Relaxed point defects in FeCo8 (I4/mmm)

Each is one defect in a periodic cell, named by the atoms that it adds and removes. Nearby atoms may have rearranged, and its site needn't be the most stable one. Unless it was free, the lattice is the bulk crystal's, which may come from another functional.

One Co vacancy (Co63Fe8, net moment 137.9 μB), relaxed in r2SCAN:
71
Lattice="7.4824 0 -7.0456 0 -7.4824 -7.0456 -7.4824 0 -7.0456" pbc="T T T"
Fe 0.015 -7.468 -17.638
Co -0.004 -4.956 -17.616
Co 3.744 -6.263 -15.852
Co -1.251 -6.225 -15.863
Co 1.271 -6.212 -15.857
Co 1.219 -3.739 -15.852
Co -3.733 -6.271 -15.848
Co -1.232 -3.743 -15.849
Co -4.954 -7.47 -14.091
Co 2.519 -7.478 -14.091
Co -2.457 -5.024 -14.091
Co 0.004 -4.964 -14.091
Co 2.476 -5.007 -14.091
Co -0.003 -2.52 -14.091
Co -6.186 -6.186 -12.367
Fe -3.796 -3.796 -12.412
Co -3.733 -6.271 -12.334
Co 3.744 -6.263 -12.33
Co -1.251 -6.225 -12.319
Co 1.271 -6.212 -12.325
Co 6.215 -6.212 -12.33
Co -1.232 -3.743 -12.333
Co 1.219 -3.739 -12.33
Fe 3.741 -3.741 -12.336
Co -1.264 -1.264 -12.338
Co 1.27 -1.267 -12.33
Co -5.015 -5.015 -10.58
Co -2.487 -5.002 -10.58
Co -0.004 -4.956 -10.567
Co 2.467 -5.015 -10.557
Co 4.995 -5.002 -10.557
Co -5.002 -2.487 -10.58
Co -2.481 -2.481 -10.584
Co 0 -2.516 -10.573
Co 2.481 -2.487 -10.557
Co 5.002 -2.481 -10.553
Co -2.516 0 -10.573
Co 2.527 -0.004 -10.57
Fe 0.015 -7.468 -10.545
Co -1.267 -6.212 -8.807
Co 1.296 -6.186 -8.77
Fe -3.741 -3.741 -8.801
Co -1.234 -3.738 -8.814
Co 1.211 -3.733 -8.803
Co -6.212 -1.267 -8.807
Co -1.268 -1.268 -8.818
Co 1.258 -1.251 -8.817
Co 6.218 -1.264 -8.799
Co -3.738 -1.234 -8.814
Co 3.739 -1.232 -8.804
Fe 3.686 -3.796 -8.725
Fe 0.01 -7.473 -7.046
Co -2.465 -5.009 -7.046
Co 0.012 -4.954 -7.046
Co -5.009 -2.465 -7.046
Co -2.468 -2.468 -7.046
Co -0.001 -2.522 -7.046
Co 2.458 -2.457 -7.046
Co 4.997 -2.485 -7.046
Co -2.522 -0.001 -7.046
Fe -0.006 -0.006 -7.046
Co 4.963 -0.003 -7.046
Co -1.234 -3.738 -5.277
Co 1.211 -3.733 -5.288
Co -1.268 -1.268 -5.273
Co 1.258 -1.251 -5.274
Co -3.738 -1.234 -5.277
Co 3.739 -1.232 -5.287
Co 0 -2.516 -3.518
Co -2.516 0 -3.518
Co 2.527 -0.004 -3.521

Cu in place of one Fe atom (Co64CuFe7, net moment 137 μB), relaxed in r2SCAN:
72
Lattice="7.4824 0 -7.0456 0 -7.4824 -7.0456 -7.4824 0 -7.0456" pbc="T T T"
Co 0 -4.963 -17.612
Co -3.736 -6.26 -15.853
Co 3.736 -6.26 -15.853
Co -1.267 -6.215 -15.852
Co 1.267 -6.215 -15.852
Co -1.222 -3.746 -15.853
Co 1.222 -3.746 -15.853
Co -2.472 -5.01 -14.091
Co 0 -4.961 -14.091
Co 2.472 -5.01 -14.091
Co 0 -2.519 -14.091
Co -3.736 -6.26 -12.33
Co 3.736 -6.26 -12.33
Co -6.216 -6.216 -12.334
Co -1.267 -6.215 -12.331
Co 1.267 -6.215 -12.331
Co 6.216 -6.216 -12.334
Fe -3.741 -3.741 -12.333
Co -1.222 -3.746 -12.33
Co 1.222 -3.746 -12.33
Fe 3.741 -3.741 -12.333
Co -1.267 -1.267 -12.334
Co 1.267 -1.267 -12.334
Co -5.008 -5.008 -10.57
Co -2.474 -5.008 -10.567
Co 0 -4.963 -10.57
Co 2.474 -5.008 -10.567
Co 5.008 -5.008 -10.57
Co -5.008 -2.474 -10.567
Co -2.474 -2.474 -10.57
Co 0 -2.519 -10.567
Co 2.474 -2.474 -10.57
Co 5.008 -2.474 -10.567
Co -2.519 0 -10.567
Fe 0 0 -10.568
Co 2.519 0 -10.567
Co -1.267 -6.216 -8.803
Co 1.267 -6.216 -8.803
Fe -3.741 -3.741 -8.804
Co -1.222 -3.736 -8.807
Co 1.222 -3.736 -8.807
Fe 3.741 -3.741 -8.804
Co -6.216 -1.267 -8.803
Co -1.267 -1.267 -8.806
Co 1.267 -1.267 -8.806
Co 6.216 -1.267 -8.803
Co -3.736 -1.222 -8.807
Co 3.736 -1.222 -8.807
Co -2.48 -5.003 -7.046
Co 0 -4.964 -7.046
Co 2.48 -5.003 -7.046
Co -5.003 -2.48 -7.046
Co -2.472 -2.472 -7.046
Co 0 -2.521 -7.046
Co 2.472 -2.472 -7.046
Co 5.003 -2.48 -7.046
Co -4.964 0 -7.046
Co -2.521 0 -7.046
Fe 0 0 -7.046
Co 2.521 0 -7.046
Co 4.964 0 -7.046
Co -1.222 -3.736 -5.284
Co 1.222 -3.736 -5.284
Co -1.267 -1.267 -5.285
Co 1.267 -1.267 -5.285
Co -3.736 -1.222 -5.284
Co 3.736 -1.222 -5.284
Co 0 -2.519 -3.524
Co -2.519 0 -3.524
Fe 0 0 -3.523
Co 2.519 0 -3.524
Cu 0 0 0

Cu in place of one Co atom (Co63CuFe8, net moment 137.8 μB), relaxed in r2SCAN:
72
Lattice="7.4824 0 -7.0456 0 -7.4824 -7.0456 -7.4824 0 -7.0456" pbc="T T T"
Co -2.521 -7.478 -17.614
Co -0.007 -4.96 -17.61
Co -3.74 -6.266 -15.863
Co 3.739 -6.26 -15.854
Co -1.265 -6.213 -15.853
Co 1.265 -6.217 -15.854
Co -1.219 -3.736 -15.854
Co 1.222 -3.743 -15.854
Co -2.526 -7.475 -14.091
Co 4.961 -7.481 -14.091
Co -2.466 -5 -14.091
Co 0 -4.962 -14.091
Co 2.474 -5.009 -14.091
Co 0.002 -2.521 -14.091
Co -3.74 -6.266 -12.32
Co 3.739 -6.26 -12.329
Co -6.232 -6.232 -12.31
Co -1.265 -6.213 -12.33
Co 1.265 -6.217 -12.329
Co 6.207 -6.215 -12.326
Fe -3.738 -3.738 -12.326
Co -1.219 -3.736 -12.329
Co 1.222 -3.743 -12.329
Fe 3.742 -3.74 -12.33
Co -1.263 -1.263 -12.333
Co 1.268 -1.275 -12.326
Co -2.521 -7.478 -10.569
Co -5.015 -5.015 -10.569
Co -2.478 -5.002 -10.568
Co -0.007 -4.96 -10.573
Co 2.468 -5.015 -10.568
Co 5.004 -5.002 -10.569
Co -5.002 -2.478 -10.568
Co -2.466 -2.466 -10.564
Co 0.004 -2.521 -10.568
Co 2.48 -2.478 -10.569
Co 5.016 -2.466 -10.573
Fe 0 0 -10.565
Co 2.523 -0.007 -10.564
Co -1.275 -6.215 -8.811
Co 1.251 -6.232 -8.827
Fe -3.74 -3.74 -8.806
Co -1.224 -3.74 -8.81
Co 1.217 -3.74 -8.817
Fe 3.744 -3.738 -8.811
Co -6.215 -1.275 -8.811
Co -1.264 -1.264 -8.803
Co 1.27 -1.265 -8.807
Co 6.22 -1.263 -8.804
Co -3.74 -1.224 -8.81
Co 3.746 -1.219 -8.808
Co -2.474 -5.007 -7.046
Co -0.015 -4.968 -7.046
Cu 2.483 -5 -7.046
Co -5.007 -2.474 -7.046
Co -2.468 -2.468 -7.046
Co 0.007 -2.526 -7.046
Co 2.483 -2.466 -7.046
Co 5.011 -2.471 -7.046
Co -4.968 -0.015 -7.046
Fe -0.004 -0.004 -7.046
Co 2.521 0 -7.046
Fe 7.481 -0.001 -7.046
Co -1.224 -3.74 -5.281
Co 1.217 -3.74 -5.274
Co -1.264 -1.264 -5.289
Co 1.27 -1.265 -5.284
Co -3.74 -1.224 -5.281
Co 3.746 -1.219 -5.283
Co 0.004 -2.521 -3.523
Fe 0 0 -3.526
Co 2.523 -0.007 -3.527

Mg in place of one Fe atom (Co64Fe7Mg, net moment 136.2 μB), relaxed in r2SCAN:
72
Lattice="7.4824 0 -7.0456 0 -7.4824 -7.0456 -7.4824 0 -7.0456" pbc="T T T"
Co 0 -4.957 -17.614
Co -3.728 -6.261 -15.857
Co 3.728 -6.261 -15.857
Co -1.263 -6.219 -15.861
Co 1.263 -6.219 -15.861
Co -1.222 -3.754 -15.857
Co 1.222 -3.754 -15.857
Co -2.473 -5.01 -14.091
Co 0 -4.976 -14.091
Co 2.473 -5.01 -14.091
Co 0 -2.571 -14.091
Co -3.728 -6.261 -12.326
Co 3.728 -6.261 -12.326
Co -6.189 -6.189 -12.3
Co -1.263 -6.219 -12.322
Co 1.263 -6.219 -12.322
Co 6.189 -6.189 -12.3
Co -1.222 -3.754 -12.326
Co 1.222 -3.754 -12.326
Fe -3.741 -3.741 -12.345
Fe 3.741 -3.741 -12.345
Co -1.294 -1.294 -12.3
Co 1.294 -1.294 -12.3
Co -5.003 -5.003 -10.565
Co -2.48 -5.003 -10.572
Co 0 -4.957 -10.568
Co 2.48 -5.003 -10.572
Co 5.003 -5.003 -10.565
Co -5.003 -2.48 -10.572
Co -2.48 -2.48 -10.565
Co 0 -2.525 -10.568
Co 2.48 -2.48 -10.565
Co 5.003 -2.48 -10.572
Co -2.525 0 -10.568
Fe 0 0 -10.585
Co 2.525 0 -10.568
Co -1.294 -6.189 -8.837
Co 1.294 -6.189 -8.837
Fe -3.741 -3.741 -8.792
Co -1.222 -3.728 -8.811
Co 1.222 -3.728 -8.811
Fe 3.741 -3.741 -8.792
Co -6.189 -1.294 -8.837
Co -1.263 -1.263 -8.815
Co 1.263 -1.263 -8.815
Co 6.189 -1.294 -8.837
Co -3.728 -1.222 -8.811
Co 3.728 -1.222 -8.811
Co -2.469 -5.014 -7.046
Co 2.469 -5.014 -7.046
Co 0 -4.911 -7.046
Co -5.014 -2.469 -7.046
Co -2.473 -2.473 -7.046
Co 0 -2.506 -7.046
Co 2.473 -2.473 -7.046
Co 5.014 -2.469 -7.046
Co -4.911 0 -7.046
Co -2.506 0 -7.046
Fe 0 0 -7.046
Co 2.506 0 -7.046
Co 4.911 0 -7.046
Co -1.222 -3.728 -5.28
Co 1.222 -3.728 -5.28
Co -1.263 -1.263 -5.276
Co 1.263 -1.263 -5.276
Co -3.728 -1.222 -5.28
Co 3.728 -1.222 -5.28
Co 0 -2.525 -3.523
Co -2.525 0 -3.523
Fe 0 0 -3.506
Co 2.525 0 -3.523
Mg 0 0 0

Mg in place of one Co atom (Co63Fe8Mg, net moment 136.9 μB), relaxed in r2SCAN:
72
Lattice="7.4824 0 -7.0456 0 -7.4824 -7.0456 -7.4824 0 -7.0456" pbc="T T T"
Co -2.513 -7.481 -17.614
Co -0.01 -4.956 -17.615
Co -3.706 -6.29 -15.892
Co 3.735 -6.252 -15.864
Co -1.25 -6.21 -15.856
Co 1.273 -6.211 -15.866
Co -1.2 -3.735 -15.855
Co 1.232 -3.749 -15.864
Fe -7.473 -7.474 -14.09
Co -2.528 -7.46 -14.09
Co 2.521 -7.464 -14.09
Co 4.963 -7.476 -14.09
Mg -5.007 -5.009 -14.09
Co -2.411 -4.994 -14.09
Co 0.02 -4.963 -14.09
Co 2.475 -5.009 -14.09
Co 4.986 -4.999 -14.09
Co -2.482 -2.483 -14.09
Co 0.008 -2.521 -14.09
Co 2.485 -2.498 -14.09
Co -6.263 -6.265 -12.281
Co -3.706 -6.29 -12.288
Co 3.735 -6.252 -12.316
Co -1.25 -6.209 -12.324
Co 1.272 -6.211 -12.314
Co 6.197 -6.208 -12.326
Fe -3.699 -3.701 -12.282
Co -1.2 -3.735 -12.325
Co 1.232 -3.749 -12.316
Fe 3.739 -3.745 -12.306
Co -1.258 -1.26 -12.344
Co 1.276 -1.287 -12.326
Co -2.513 -7.481 -10.566
Co -5.01 -5.011 -10.603
Co -2.465 -5.004 -10.57
Co -0.01 -4.956 -10.565
Co 5.018 -5.004 -10.565
Co -5.002 -2.467 -10.57
Co -2.458 -2.459 -10.563
Co 0.003 -2.515 -10.568
Co 2.48 -2.466 -10.565
Co 5.025 -2.459 -10.571
Fe -0.002 -0.003 -10.568
Co 2.528 -0.011 -10.569
Co 2.473 -5.011 -10.531
Co 1.219 -6.265 -8.854
Fe 3.783 -3.701 -8.852
Co -1.286 -6.208 -8.809
Fe -3.744 -3.745 -8.828
Co -1.235 -3.734 -8.814
Co 1.193 -3.708 -8.847
Co -6.206 -1.287 -8.809
Co -1.259 -1.26 -8.791
Co 1.274 -1.252 -8.811
Co 6.224 -1.26 -8.79
Co -3.733 -1.237 -8.814
Co 3.749 -1.202 -8.809
Co -0.079 -4.962 -7.044
Co -2.465 -2.467 -7.044
Co 0.024 -2.529 -7.044
Co 2.49 -2.413 -7.045
Co -4.961 -0.081 -7.044
Fe 0.001 0 -7.044
Co -1.235 -3.734 -5.275
Co -1.259 -1.26 -5.298
Co 1.275 -1.252 -5.278
Co -3.733 -1.237 -5.275
Co 3.749 -1.202 -5.279
Co 1.194 -3.708 -5.242
Co 0.003 -2.515 -3.521
Fe -0.002 -0.004 -3.521
Co 2.528 -0.012 -3.52

Sn in place of one Fe atom (Co64Fe7Sn, net moment 135.9 μB), relaxed in r2SCAN:
72
Lattice="7.4824 0 -7.0456 0 -7.4824 -7.0456 -7.4824 0 -7.0456" pbc="T T T"
Co 0 -4.955 -17.615
Co -3.723 -6.26 -15.859
Co 3.723 -6.26 -15.859
Co -1.262 -6.221 -15.864
Co 1.262 -6.221 -15.864
Co -1.222 -3.759 -15.859
Co 1.222 -3.759 -15.859
Co -2.468 -5.014 -14.091
Co 0 -4.983 -14.091
Co 2.468 -5.014 -14.091
Co 0 -2.599 -14.091
Co -3.723 -6.26 -12.324
Co 3.723 -6.26 -12.324
Co -6.172 -6.172 -12.281
Co -1.262 -6.221 -12.318
Co 1.262 -6.221 -12.318
Co 6.172 -6.172 -12.281
Co -1.222 -3.759 -12.324
Co 1.222 -3.759 -12.324
Fe -3.741 -3.741 -12.342
Fe 3.741 -3.741 -12.342
Co -1.31 -1.31 -12.281
Co 1.31 -1.31 -12.281
Co -5.001 -5.001 -10.565
Co -2.482 -5.001 -10.572
Co 0 -4.955 -10.567
Co 2.482 -5.001 -10.572
Co 5.001 -5.001 -10.565
Co -5.001 -2.482 -10.572
Co -2.482 -2.482 -10.565
Co 0 -2.528 -10.57
Co 2.482 -2.482 -10.565
Co 5.001 -2.482 -10.572
Co -2.528 0 -10.57
Fe 0 0 -10.574
Co 2.528 0 -10.57
Co -1.31 -6.172 -8.856
Co 1.31 -6.172 -8.856
Co -6.172 -1.31 -8.856
Co 6.172 -1.31 -8.856
Fe -3.741 -3.741 -8.795
Co -1.222 -3.723 -8.813
Co 1.222 -3.723 -8.813
Fe 3.741 -3.741 -8.795
Co -1.262 -1.262 -8.819
Co 1.262 -1.262 -8.819
Co -3.723 -1.222 -8.813
Co 3.723 -1.222 -8.813
Co -2.483 -4.999 -7.046
Co 2.483 -4.999 -7.046
Co 0 -4.884 -7.046
Co -4.999 -2.483 -7.046
Co -2.468 -2.468 -7.046
Co 0 -2.499 -7.046
Co 2.468 -2.468 -7.046
Co 4.999 -2.483 -7.046
Co -4.884 0 -7.046
Co -2.499 0 -7.046
Fe 0 0 -7.046
Co 2.499 0 -7.046
Co 4.884 0 -7.046
Co -1.222 -3.723 -5.278
Co 1.222 -3.723 -5.278
Co -1.262 -1.262 -5.273
Co 1.262 -1.262 -5.273
Co -3.723 -1.222 -5.278
Co 3.723 -1.222 -5.278
Co 0 -2.528 -3.522
Co -2.528 0 -3.522
Fe 0 0 -3.517
Co 2.528 0 -3.522
Sn 0 0 0

Sn in place of one Co atom (Co63Fe8Sn, net moment 136.7 μB), relaxed in r2SCAN:
72
Lattice="7.4824 0 -7.0456 0 -7.4824 -7.0456 -7.4824 0 -7.0456" pbc="T T T"
Co -0.013 -4.958 -17.615
Co -3.695 -6.304 -15.91
Co 3.73 -6.253 -15.867
Co -1.249 -6.214 -15.86
Co 1.27 -6.212 -15.868
Co 1.229 -3.752 -15.867
Co -1.199 -3.738 -15.856
Co -2.519 -7.475 -14.091
Fe 0.001 -7.482 -14.091
Co 2.515 -7.463 -14.091
Co 4.956 -7.472 -14.091
Co -2.386 -4.997 -14.091
Co 0.02 -4.967 -14.091
Co 2.473 -5.01 -14.091
Co 4.977 -5 -14.091
Co 0.01 -2.526 -14.091
Co 2.483 -2.505 -14.091
Co -6.284 -6.284 -12.26
Co -3.695 -6.304 -12.273
Co 3.73 -6.253 -12.316
Co -1.249 -6.214 -12.323
Co 1.27 -6.212 -12.315
Co 6.19 -6.209 -12.326
Co 1.229 -3.752 -12.316
Fe -3.683 -3.683 -12.259
Co -1.199 -3.738 -12.327
Fe 3.735 -3.748 -12.302
Co -1.263 -1.263 -12.343
Co 1.273 -1.293 -12.326
Co -5.011 -5.011 -10.592
Co -2.464 -5.009 -10.57
Co -0.013 -4.958 -10.567
Co 5.018 -5.009 -10.567
Co -5.009 -2.464 -10.57
Co -2.461 -2.461 -10.565
Co -0.003 -2.517 -10.57
Co 2.473 -2.464 -10.567
Co 5.021 -2.461 -10.572
Co -2.517 -0.003 -10.57
Fe -0.009 -0.009 -10.569
Co 2.524 -0.013 -10.57
Co 2.471 -5.011 -10.545
Co 1.198 -6.284 -8.877
Co 1.178 -3.695 -8.864
Fe 3.799 -3.683 -8.878
Co -1.293 -6.209 -8.811
Fe -3.748 -3.748 -8.835
Co -1.242 -3.736 -8.817
Co -6.209 -1.293 -8.811
Co -1.264 -1.264 -8.793
Co 6.219 -1.263 -8.794
Co -3.736 -1.242 -8.817
Co 1.269 -1.249 -8.814
Co 3.744 -1.199 -8.81
Co -0.111 -4.963 -7.046
Sn 2.476 -5.006 -7.046
Co -2.474 -2.474 -7.046
Co 0.008 -2.519 -7.046
Co 5.008 -2.474 -7.046
Co 2.486 -2.386 -7.046
Co -4.963 -0.111 -7.046
Fe 7.478 -0.004 -7.046
Co -1.242 -3.736 -5.275
Co -1.264 -1.264 -5.298
Co -3.736 -1.242 -5.275
Co 1.269 -1.249 -5.277
Co 3.744 -1.199 -5.281
Co 1.178 -3.695 -5.227
Co -0.003 -2.517 -3.521
Co -2.517 -0.003 -3.521
Fe -0.009 -0.009 -3.523
Co 2.524 -0.013 -3.522

Au in place of one Fe atom (AuCo64Fe7, net moment 136.8 μB), relaxed in r2SCAN:
72
Lattice="7.4824 0 -7.0456 0 -7.4824 -7.0456 -7.4824 0 -7.0456" pbc="T T T"
Co 0 -4.958 -17.616
Co -3.724 -6.26 -15.855
Co 3.724 -6.26 -15.855
Co -1.262 -6.22 -15.864
Co 1.262 -6.22 -15.864
Co -1.223 -3.759 -15.855
Co 1.223 -3.759 -15.855
Co -2.463 -5.019 -14.091
Co 0 -4.985 -14.091
Co 2.463 -5.019 -14.091
Co 0 -2.577 -14.091
Co -3.724 -6.26 -12.327
Co 3.724 -6.26 -12.327
Co -6.181 -6.181 -12.301
Co -1.262 -6.22 -12.318
Co 1.262 -6.22 -12.318
Co 6.181 -6.181 -12.301
Co -1.223 -3.759 -12.327
Co 1.223 -3.759 -12.327
Fe -3.741 -3.741 -12.343
Fe 3.741 -3.741 -12.343
Co -1.302 -1.302 -12.301
Co 1.302 -1.302 -12.301
Co -4.999 -4.999 -10.563
Co -2.483 -4.999 -10.574
Co 0 -4.958 -10.567
Co 2.483 -4.999 -10.574
Co 4.999 -4.999 -10.563
Co -4.999 -2.483 -10.574
Co -2.483 -2.483 -10.563
Co 0 -2.524 -10.57
Co 2.483 -2.483 -10.563
Co 4.999 -2.483 -10.574
Co -2.524 0 -10.57
Fe 0 0 -10.582
Co 2.524 0 -10.57
Co -1.302 -6.181 -8.836
Co 1.302 -6.181 -8.836
Fe -3.741 -3.741 -8.794
Co -1.223 -3.724 -8.81
Co 1.223 -3.724 -8.81
Fe 3.741 -3.741 -8.794
Co -6.181 -1.302 -8.836
Co -1.262 -1.262 -8.819
Co 1.262 -1.262 -8.819
Co 6.181 -1.302 -8.836
Co -3.724 -1.223 -8.81
Co 3.724 -1.223 -8.81
Co -2.487 -4.995 -7.046
Co 2.487 -4.995 -7.046
Co 0 -4.905 -7.046
Co -4.995 -2.487 -7.046
Co -2.463 -2.463 -7.046
Co 0 -2.497 -7.046
Co 2.463 -2.463 -7.046
Co 4.995 -2.487 -7.046
Co -4.905 0 -7.046
Co -2.497 0 -7.046
Fe 0 0 -7.046
Co 2.497 0 -7.046
Co 4.905 0 -7.046
Co -1.223 -3.724 -5.282
Co 1.223 -3.724 -5.282
Co -1.262 -1.262 -5.272
Co 1.262 -1.262 -5.272
Co -3.724 -1.223 -5.282
Co 3.724 -1.223 -5.282
Co 0 -2.524 -3.521
Co -2.524 0 -3.521
Fe 0 0 -3.51
Co 2.524 0 -3.521
Au 0 0 0

Au in place of one Co atom (AuCo63Fe8, net moment 137.6 μB), relaxed in r2SCAN:
72
Lattice="7.4824 0 -7.0456 0 -7.4824 -7.0456 -7.4824 0 -7.0456" pbc="T T T"
Co -0.008 -4.957 -17.608
Co -3.706 -6.294 -15.895
Co 3.739 -6.254 -15.862
Co -1.251 -6.213 -15.854
Co 1.273 -6.211 -15.862
Co -1.203 -3.735 -15.851
Co 1.23 -3.745 -15.862
Co -2.516 -7.481 -14.09
Fe 0.004 -7.48 -14.09
Co 2.523 -7.458 -14.09
Co 4.96 -7.473 -14.09
Au -4.988 -4.99 -14.09
Co -2.402 -5.002 -14.09
Co 0.026 -4.961 -14.09
Co 2.48 -5.004 -14.09
Co 4.988 -5.002 -14.09
Co -2.465 -2.467 -14.09
Co 0.011 -2.524 -14.09
Co 2.482 -2.496 -14.09
Fe -0.002 -0.004 -14.09
Co -6.265 -6.267 -12.265
Co -3.706 -6.294 -12.285
Co 3.739 -6.254 -12.318
Co -1.251 -6.213 -12.326
Co 1.273 -6.211 -12.318
Co 6.2 -6.211 -12.325
Fe -3.7 -3.701 -12.28
Co -1.203 -3.735 -12.329
Co 1.23 -3.745 -12.318
Fe 3.741 -3.743 -12.309
Co -1.259 -1.261 -12.339
Co 1.273 -1.284 -12.325
Co -5.011 -5.012 -10.578
Co -2.467 -5.006 -10.567
Co -0.008 -4.957 -10.572
Co 2.472 -5.012 -10.556
Co 5.016 -5.006 -10.567
Co -5.004 -2.468 -10.567
Co -2.456 -2.458 -10.56
Co -0.001 -2.513 -10.575
Co 2.478 -2.468 -10.567
Co 5.026 -2.458 -10.574
Co -2.512 -0.002 -10.575
Fe -0.006 -0.007 -10.558
Co 2.527 -0.01 -10.562
Co 1.217 -6.267 -8.87
Fe 3.783 -3.701 -8.854
Co -1.282 -6.211 -8.809
Fe -3.741 -3.743 -8.826
Co -1.232 -3.735 -8.813
Co 1.19 -3.707 -8.849
Co -6.209 -1.284 -8.81
Co -1.261 -1.263 -8.796
Co 1.271 -1.253 -8.809
Co 6.223 -1.261 -8.795
Co -3.733 -1.233 -8.813
Co 3.749 -1.204 -8.805
Co -0.07 -4.962 -7.044
Co -2.471 -2.473 -7.045
Co 0.003 -2.517 -7.044
Co 2.482 -2.404 -7.044
Co -4.96 -0.071 -7.044
Co -1.232 -3.735 -5.276
Co -1.262 -1.263 -5.293
Co 1.271 -1.252 -5.28
Co -3.733 -1.234 -5.276
Co 3.749 -1.204 -5.284
Co 1.19 -3.707 -5.24
Co -0.001 -2.513 -3.514
Co -2.512 -0.002 -3.514
Fe -0.006 -0.007 -3.53
Co 2.527 -0.01 -3.527

Ir in place of one Fe atom (Co64Fe7Ir, net moment 137.8 μB), relaxed in r2SCAN:
72
Lattice="7.4824 0 -7.0456 0 -7.4824 -7.0456 -7.4824 0 -7.0456" pbc="T T T"
Co -2.518 -7.481 -17.613
Fe 0.004 -7.48 -17.61
Co 2.525 -7.48 -17.612
Co 0.003 -4.959 -17.613
Co -3.732 -6.258 -15.851
Co 3.739 -6.258 -15.851
Co -1.261 -6.216 -15.856
Co 1.268 -6.215 -15.856
Co -1.219 -3.745 -15.851
Co 1.226 -3.745 -15.851
Ir -7.479 -7.48 -14.09
Co -4.938 -7.481 -14.09
Co -2.503 -7.481 -14.09
Fe 0.003 -7.48 -14.091
Co 2.51 -7.48 -14.09
Co 4.946 -7.48 -14.09
Co -4.985 -4.987 -14.09
Co -2.462 -5.015 -14.09
Co 0.003 -4.973 -14.09
Co 2.469 -5.015 -14.09
Co -2.49 -2.492 -14.09
Co 0.004 -2.538 -14.09
Co -3.731 -6.258 -12.329
Co 3.738 -6.258 -12.329
Co -6.199 -6.2 -12.314
Co -1.261 -6.216 -12.325
Co 1.268 -6.216 -12.325
Co 6.206 -6.2 -12.314
Fe -3.738 -3.74 -12.328
Co -1.219 -3.746 -12.329
Co 1.226 -3.745 -12.329
Fe 3.745 -3.739 -12.327
Co -1.276 -1.278 -12.315
Co 1.284 -1.278 -12.314
Co -2.517 -7.481 -10.567
Fe 0.004 -7.48 -10.57
Co 2.525 -7.48 -10.568
Co -4.999 -5 -10.561
Co -2.476 -5.001 -10.573
Co 0.003 -4.959 -10.567
Co 2.483 -5.001 -10.573
Co 5.006 -5 -10.561
Co -4.999 -2.478 -10.574
Co -2.477 -2.478 -10.562
Co 0.003 -2.519 -10.567
Co 2.484 -2.478 -10.561
Co 5.006 -2.478 -10.573
Co -1.276 -6.2 -8.819
Co 1.284 -6.201 -8.82
Fe -3.738 -3.739 -8.807
Co -1.219 -3.733 -8.806
Co 1.226 -3.733 -8.806
Fe 3.744 -3.74 -8.807
Co -6.199 -1.278 -8.82
Co -1.262 -1.263 -8.81
Co 1.268 -1.263 -8.81
Co 6.206 -1.278 -8.819
Co -3.732 -1.221 -8.806
Co 3.739 -1.221 -8.805
Co -2.49 -4.987 -7.044
Co 0.003 -4.94 -7.044
Co -4.985 -2.492 -7.044
Co -2.462 -2.463 -7.044
Co 0.003 -2.505 -7.045
Co 2.469 -2.464 -7.045
Co -1.219 -3.733 -5.283
Co 1.226 -3.733 -5.283
Co -1.261 -1.263 -5.279
Co 1.268 -1.263 -5.279
Co -3.731 -1.221 -5.283
Co 3.738 -1.221 -5.284
Co 0.003 -2.519 -3.522

Ir in place of one Co atom (Co63Fe8Ir, net moment 138.6 μB), relaxed in r2SCAN:
72
Lattice="7.4824 0 -7.0456 0 -7.4824 -7.0456 -7.4824 0 -7.0456" pbc="T T T"
Co -0.003 -4.961 -17.613
Co -3.721 -6.282 -15.875
Co 3.739 -6.258 -15.858
Co -1.258 -6.219 -15.856
Co 1.269 -6.213 -15.859
Co -1.212 -3.742 -15.851
Co 1.224 -3.744 -15.858
Fe 0.004 -7.479 -14.091
Co 2.518 -7.467 -14.091
Co 4.957 -7.476 -14.091
Co -2.431 -5.011 -14.091
Co 0.016 -4.964 -14.091
Co 2.477 -5.006 -14.091
Co 4.993 -5.006 -14.091
Co 0.006 -2.525 -14.091
Co 2.476 -2.489 -14.091
Co -3.721 -6.282 -12.307
Co 3.739 -6.258 -12.324
Co -6.243 -6.243 -12.3
Co -1.258 -6.219 -12.327
Co 1.269 -6.213 -12.324
Co 6.208 -6.215 -12.329
Fe -3.716 -3.716 -12.299
Co -1.212 -3.742 -12.331
Co 1.224 -3.744 -12.324
Fe 3.739 -3.744 -12.318
Co -1.266 -1.266 -12.332
Co 1.267 -1.274 -12.329
Co -5.007 -5.007 -10.57
Co -2.47 -5.012 -10.569
Co -0.003 -4.961 -10.57
Co 2.475 -5.007 -10.567
Co 5.012 -5.012 -10.568
Co -5.012 -2.47 -10.569
Co -2.471 -2.471 -10.567
Co -0.006 -2.517 -10.575
Co 2.47 -2.47 -10.568
Co 5.011 -2.471 -10.57
Co -2.517 -0.006 -10.575
Fe -0.006 -0.006 -10.565
Co 2.521 -0.003 -10.567
Co -1.274 -6.215 -8.808
Co 1.24 -6.243 -8.837
Fe -3.744 -3.744 -8.819
Co -1.229 -3.739 -8.811
Co 1.2 -3.721 -8.829
Fe 3.767 -3.716 -8.838
Co -6.215 -1.274 -8.808
Co -1.267 -1.267 -8.806
Co 1.264 -1.258 -8.81
Co 6.216 -1.266 -8.804
Co -3.739 -1.229 -8.811
Co 3.74 -1.212 -8.806
Co -0.041 -4.96 -7.046
Ir 2.489 -4.994 -7.046
Co -2.48 -2.48 -7.046
Co -0.01 -2.512 -7.046
Co 5.014 -2.469 -7.046
Co 2.472 -2.431 -7.046
Co -4.96 -0.041 -7.046
Co -2.512 -0.01 -7.046
Fe 7.475 -0.007 -7.046
Co -1.229 -3.739 -5.28
Co 1.2 -3.721 -5.262
Co -1.267 -1.267 -5.285
Co 1.264 -1.258 -5.281
Co -3.739 -1.229 -5.28
Co 3.74 -1.212 -5.286
Co -0.006 -2.517 -3.516
Co -2.517 -0.006 -3.516
Fe -0.006 -0.006 -3.527
Co 2.521 -0.003 -3.524
